Relaxed surfaces of Fe23B6 (Cmmm)

Miller indices refer to the conventional cell with roughly a = 2.9 Å, b = 71.5 Å, c = 2.9 Å. A slab's termination, or an adsorbate's site, needn't be the most stable one. Unless it was free, the lattice is the bulk crystal's, which may come from another functional.

A (010) slab (6 B and 23 Fe atoms, net moment 56.8 μB), relaxed in r2SCAN with the first 19 atoms held:
29
Lattice="2.877 0 0 0 2.8974 0 0 0 48.2197" pbc="T T F"
Fe 1.439 1.449 12.267
Fe 0 0 13.68
Fe 1.439 1.449 15.101
Fe 0 0 16.522
Fe 1.439 1.449 17.938
Fe 0 0 19.36
Fe 1.439 1.449 20.78
Fe 0 0 22.201
Fe 1.439 1.449 23.622
Fe 0 0 25.042
Fe 1.439 1.449 26.464
Fe 0 0 27.88
Fe 1.439 1.449 29.301
Fe 0 0 30.722
Fe 1.439 1.449 32.135
Fe 0 0 33.533
Fe 1.439 1.449 35.068
B 0 0 35.707
B 0 1.449 36.713
Fe 1.439 0 7.163
B 0 1.449 7.614
B 0 0 8.668
Fe 1.439 1.449 9.366
Fe 0 0 10.857
Fe 1.439 0 37.353
Fe 0 1.449 38.899
B 1.439 0 39.573
B 1.439 1.449 40.67
Fe 0 0 41.021

A (010) slab (6 B and 23 Fe atoms, net moment 48.9 μB), relaxed in RPBE with the first 21 atoms held:
29
Lattice="2.8888 0 0 0 2.9161 0 0 0 48.1684" pbc="T T F"
Fe 0 0 10.868
Fe 1.444 1.458 12.262
Fe 0 0 13.69
Fe 1.444 1.458 15.11
Fe 0 0 16.527
Fe 1.444 1.458 17.937
Fe 0 0 19.348
Fe 1.444 1.458 20.757
Fe 0 0 22.166
Fe 1.444 1.458 23.574
Fe 0 0 24.984
Fe 1.444 1.458 26.394
Fe 0 0 27.804
Fe 1.444 1.458 29.221
Fe 0 0 30.641
Fe 1.444 1.458 32.069
Fe 0 0 33.464
Fe 1.444 1.458 35.009
B 0 0 35.649
B 0 1.458 36.683
Fe 1.444 0 37.261
Fe 1.444 0 7.173
B 0 1.458 7.578
B 0 0 8.669
Fe 1.444 1.458 9.337
Fe 0 1.458 38.883
B 1.444 0 39.506
B 1.444 1.458 40.605
Fe 0 0 41.01

A (010) slab with N added as an adsorbate (24 B, 92 Fe and 1 N atoms, net moment 195.8 μB), relaxed in RPBE with the first 100 atoms held:
117
Lattice="0 5.8323 0 -5.7777 -2.9161 0 0 0 48.1684" pbc="T T F"
Fe -2.889 0 5.908
Fe 0 0 5.908
Fe -2.889 2.916 5.908
Fe 0 2.916 5.908
B -4.333 -1.458 6.313
B -4.333 1.458 6.313
B -1.444 1.458 6.313
B -1.444 4.374 6.313
B -4.333 0 7.413
B -1.444 0 7.413
B -4.333 2.916 7.413
B -1.444 2.916 7.413
Fe -2.889 -1.458 8.035
Fe -2.889 1.458 8.035
Fe 0 1.458 8.035
Fe 0 4.374 8.035
Fe -4.333 0 9.657
Fe -1.444 0 9.657
Fe -4.333 2.916 9.657
Fe -1.444 2.916 9.657
B -2.889 -1.458 10.235
B -2.889 1.458 10.235
B 0 1.458 10.235
B 0 4.374 10.235
B -2.889 0 11.269
B 0 0 11.269
B -2.889 2.916 11.269
B 0 2.916 11.269
Fe -4.333 -1.458 11.91
Fe -4.333 1.458 11.91
Fe -1.444 1.458 11.91
Fe -1.444 4.374 11.91
Fe -2.889 0 13.455
Fe 0 0 13.455
Fe -2.889 2.916 13.455
Fe 0 2.916 13.455
Fe -4.333 -1.458 14.849
Fe -4.333 1.458 14.849
Fe -1.444 1.458 14.849
Fe -1.444 4.374 14.849
Fe -2.889 0 16.278
Fe 0 0 16.278
Fe -2.889 2.916 16.278
Fe 0 2.916 16.278
Fe -4.333 -1.458 17.698
Fe -4.333 1.458 17.698
Fe -1.444 1.458 17.698
Fe -1.444 4.374 17.698
Fe -2.889 0 19.114
Fe 0 0 19.114
Fe -2.889 2.916 19.114
Fe 0 2.916 19.114
Fe -4.333 -1.458 20.524
Fe -4.333 1.458 20.524
Fe -1.444 1.458 20.524
Fe -1.444 4.374 20.524
Fe -2.889 0 21.935
Fe 0 0 21.935
Fe -2.889 2.916 21.935
Fe 0 2.916 21.935
Fe -4.333 -1.458 23.344
Fe -4.333 1.458 23.344
Fe -1.444 1.458 23.344
Fe -1.444 4.374 23.344
Fe -2.889 0 24.753
Fe 0 0 24.753
Fe -2.889 2.916 24.753
Fe 0 2.916 24.753
Fe -4.333 -1.458 26.161
Fe -4.333 1.458 26.161
Fe -1.444 1.458 26.161
Fe -1.444 4.374 26.161
Fe -2.889 0 27.571
Fe 0 0 27.571
Fe -2.889 2.916 27.571
Fe 0 2.916 27.571
Fe -4.333 -1.458 28.982
Fe -4.333 1.458 28.982
Fe -1.444 1.458 28.982
Fe -1.444 4.374 28.982
Fe -2.889 0 30.391
Fe 0 0 30.391
Fe -2.889 2.916 30.391
Fe 0 2.916 30.391
Fe -4.333 -1.458 31.808
Fe -4.333 1.458 31.808
Fe -1.444 1.458 31.808
Fe -1.444 4.374 31.808
Fe -2.889 0 33.228
Fe 0 0 33.228
Fe -2.889 2.916 33.228
Fe 0 2.916 33.228
Fe -4.333 -1.458 34.657
Fe -4.333 1.458 34.657
Fe -1.444 1.458 34.657
Fe -1.444 4.374 34.657
Fe -2.889 0 36.051
Fe 0 0 36.051
Fe -2.889 2.916 36.051
Fe 0 2.916 36.051
Fe -4.334 -1.458 37.547
Fe -4.334 1.459 37.572
Fe -1.44 1.459 37.585
Fe -1.45 4.375 37.585
B -2.884 -0.043 38.247
B -0.006 0.044 38.247
B -0.006 2.873 38.247
B -2.884 2.961 38.246
B -2.828 1.459 39.25
B -0.062 4.375 39.251
Fe -4.334 0.098 39.708
Fe -4.334 2.82 39.708
Fe -1.445 0.001 39.835
Fe -1.445 2.917 39.835
B -5.693 -1.457 40.519
B -2.972 -1.457 40.516
N -4.332 -1.457 40.98

A (010) slab with N added as an adsorbate (24 B, 92 Fe and 1 N atoms, net moment 195.8 μB), relaxed in RPBE with the first 100 atoms held:
117
Lattice="0 5.8323 0 -5.7777 -2.9161 0 0 0 48.1684" pbc="T T F"
Fe -4.333 0 5.923
Fe -1.444 0 5.923
Fe -4.333 2.916 5.923
Fe -1.444 2.916 5.923
B -2.889 -1.458 6.328
B -2.889 1.458 6.328
B 0 1.458 6.328
B 0 4.374 6.328
B -2.889 0 7.419
B 0 0 7.419
B -2.889 2.916 7.419
B 0 2.916 7.419
Fe -4.333 -1.458 8.087
Fe -4.333 1.458 8.087
Fe -1.444 1.458 8.087
Fe -1.444 4.374 8.087
Fe -2.889 0 9.618
Fe 0 0 9.618
Fe -2.889 2.916 9.618
Fe 0 2.916 9.618
Fe -4.333 -1.458 11.012
Fe -4.333 1.458 11.012
Fe -1.444 1.458 11.012
Fe -1.444 4.374 11.012
Fe -2.889 0 12.44
Fe 0 0 12.44
Fe -2.889 2.916 12.44
Fe 0 2.916 12.44
Fe -4.333 -1.458 13.86
Fe -4.333 1.458 13.86
Fe -1.444 1.458 13.86
Fe -1.444 4.374 13.86
Fe -2.889 0 15.277
Fe 0 0 15.277
Fe -2.889 2.916 15.277
Fe 0 2.916 15.277
Fe -4.333 -1.458 16.687
Fe -4.333 1.458 16.687
Fe -1.444 1.458 16.687
Fe -1.444 4.374 16.687
Fe -2.889 0 18.098
Fe 0 0 18.098
Fe -2.889 2.916 18.098
Fe 0 2.916 18.098
Fe -4.333 -1.458 19.507
Fe -4.333 1.458 19.507
Fe -1.444 1.458 19.507
Fe -1.444 4.374 19.507
Fe -2.889 0 20.916
Fe 0 0 20.916
Fe -2.889 2.916 20.916
Fe 0 2.916 20.916
Fe -4.333 -1.458 22.324
Fe -4.333 1.458 22.324
Fe -1.444 1.458 22.324
Fe -1.444 4.374 22.324
Fe -2.889 0 23.734
Fe 0 0 23.734
Fe -2.889 2.916 23.734
Fe 0 2.916 23.734
Fe -4.333 -1.458 25.144
Fe -4.333 1.458 25.144
Fe -1.444 1.458 25.144
Fe -1.444 4.374 25.144
Fe -2.889 0 26.554
Fe 0 0 26.554
Fe -2.889 2.916 26.554
Fe 0 2.916 26.554
Fe -4.333 -1.458 27.971
Fe -4.333 1.458 27.971
Fe -1.444 1.458 27.971
Fe -1.444 4.374 27.971
Fe -2.889 0 29.391
Fe 0 0 29.391
Fe -2.889 2.916 29.391
Fe 0 2.916 29.391
Fe -4.333 -1.458 30.819
Fe -4.333 1.458 30.819
Fe -1.444 1.458 30.819
Fe -1.444 4.374 30.819
Fe -2.889 0 32.214
Fe 0 0 32.214
Fe -2.889 2.916 32.214
Fe 0 2.916 32.214
Fe -4.333 -1.458 33.759
Fe -4.333 1.458 33.759
Fe -1.444 1.458 33.759
Fe -1.444 4.374 33.759
B -2.889 0 34.399
B 0 0 34.399
B -2.889 2.916 34.399
B 0 2.916 34.399
B -2.889 -1.458 35.433
B -2.889 1.458 35.433
B 0 1.458 35.433
B 0 4.374 35.433
Fe -4.333 0 36.011
Fe -1.444 0 36.011
Fe -4.333 2.916 36.011
Fe -1.444 2.916 36.011
Fe -2.905 -1.458 37.641
Fe -2.873 1.458 37.641
Fe 0 1.458 37.619
Fe 0 4.374 37.623
B -4.322 -0.036 38.253
B -1.456 0.036 38.253
B -1.456 2.88 38.253
B -4.322 2.952 38.253
B -4.28 1.458 39.278
B -1.498 4.374 39.278
Fe 0 2.999 39.727
Fe 0 5.749 39.727
Fe -2.889 0 39.853
Fe -2.889 2.916 39.853
B -4.414 -1.458 40.566
B -1.364 1.458 40.566
N 0 1.458 41.017

A (010) slab (24 B and 92 Fe atoms, net moment 195.9 μB), relaxed in RPBE with the first 100 atoms held:
116
Lattice="0 5.8323 0 -5.7777 -2.9161 0 0 0 48.1684" pbc="T T F"
Fe -2.889 0 5.908
Fe 0 0 5.908
Fe -2.889 2.916 5.908
Fe 0 2.916 5.908
B -4.333 -1.458 6.313
B -4.333 1.458 6.313
B -1.444 1.458 6.313
B -1.444 4.374 6.313
B -4.333 0 7.413
B -1.444 0 7.413
B -4.333 2.916 7.413
B -1.444 2.916 7.413
Fe -2.889 -1.458 8.035
Fe -2.889 1.458 8.035
Fe 0 1.458 8.035
Fe 0 4.374 8.035
Fe -4.333 0 9.657
Fe -1.444 0 9.657
Fe -4.333 2.916 9.657
Fe -1.444 2.916 9.657
B -2.889 -1.458 10.235
B -2.889 1.458 10.235
B 0 1.458 10.235
B 0 4.374 10.235
B -2.889 0 11.269
B 0 0 11.269
B -2.889 2.916 11.269
B 0 2.916 11.269
Fe -4.333 -1.458 11.91
Fe -4.333 1.458 11.91
Fe -1.444 1.458 11.91
Fe -1.444 4.374 11.91
Fe -2.889 0 13.455
Fe 0 0 13.455
Fe -2.889 2.916 13.455
Fe 0 2.916 13.455
Fe -4.333 -1.458 14.849
Fe -4.333 1.458 14.849
Fe -1.444 1.458 14.849
Fe -1.444 4.374 14.849
Fe -2.889 0 16.278
Fe 0 0 16.278
Fe -2.889 2.916 16.278
Fe 0 2.916 16.278
Fe -4.333 -1.458 17.698
Fe -4.333 1.458 17.698
Fe -1.444 1.458 17.698
Fe -1.444 4.374 17.698
Fe -2.889 0 19.114
Fe 0 0 19.114
Fe -2.889 2.916 19.114
Fe 0 2.916 19.114
Fe -4.333 -1.458 20.524
Fe -4.333 1.458 20.524
Fe -1.444 1.458 20.524
Fe -1.444 4.374 20.524
Fe -2.889 0 21.935
Fe 0 0 21.935
Fe -2.889 2.916 21.935
Fe 0 2.916 21.935
Fe -4.333 -1.458 23.344
Fe -4.333 1.458 23.344
Fe -1.444 1.458 23.344
Fe -1.444 4.374 23.344
Fe -2.889 0 24.753
Fe 0 0 24.753
Fe -2.889 2.916 24.753
Fe 0 2.916 24.753
Fe -4.333 -1.458 26.161
Fe -4.333 1.458 26.161
Fe -1.444 1.458 26.161
Fe -1.444 4.374 26.161
Fe -2.889 0 27.571
Fe 0 0 27.571
Fe -2.889 2.916 27.571
Fe 0 2.916 27.571
Fe -4.333 -1.458 28.982
Fe -4.333 1.458 28.982
Fe -1.444 1.458 28.982
Fe -1.444 4.374 28.982
Fe -2.889 0 30.391
Fe 0 0 30.391
Fe -2.889 2.916 30.391
Fe 0 2.916 30.391
Fe -4.333 -1.458 31.808
Fe -4.333 1.458 31.808
Fe -1.444 1.458 31.808
Fe -1.444 4.374 31.808
Fe -2.889 0 33.228
Fe 0 0 33.228
Fe -2.889 2.916 33.228
Fe 0 2.916 33.228
Fe -4.333 -1.458 34.657
Fe -4.333 1.458 34.657
Fe -1.444 1.458 34.657
Fe -1.444 4.374 34.657
Fe -2.889 0 36.051
Fe 0 0 36.051
Fe -2.889 2.916 36.051
Fe 0 2.916 36.051
Fe -4.333 -1.458 37.586
Fe -4.333 1.458 37.584
Fe -1.445 1.458 37.585
Fe -1.444 4.374 37.585
B -2.889 0.001 38.253
B 0 -0.001 38.253
B -2.889 2.916 38.253
B 0 2.917 38.253
B -5.777 -1.458 39.34
B -2.89 -1.458 39.34
B -2.888 1.458 39.346
B -0.001 4.374 39.346
Fe -4.333 0 39.751
Fe -1.445 0 39.751
Fe -4.333 2.916 39.751
Fe -1.444 2.916 39.751
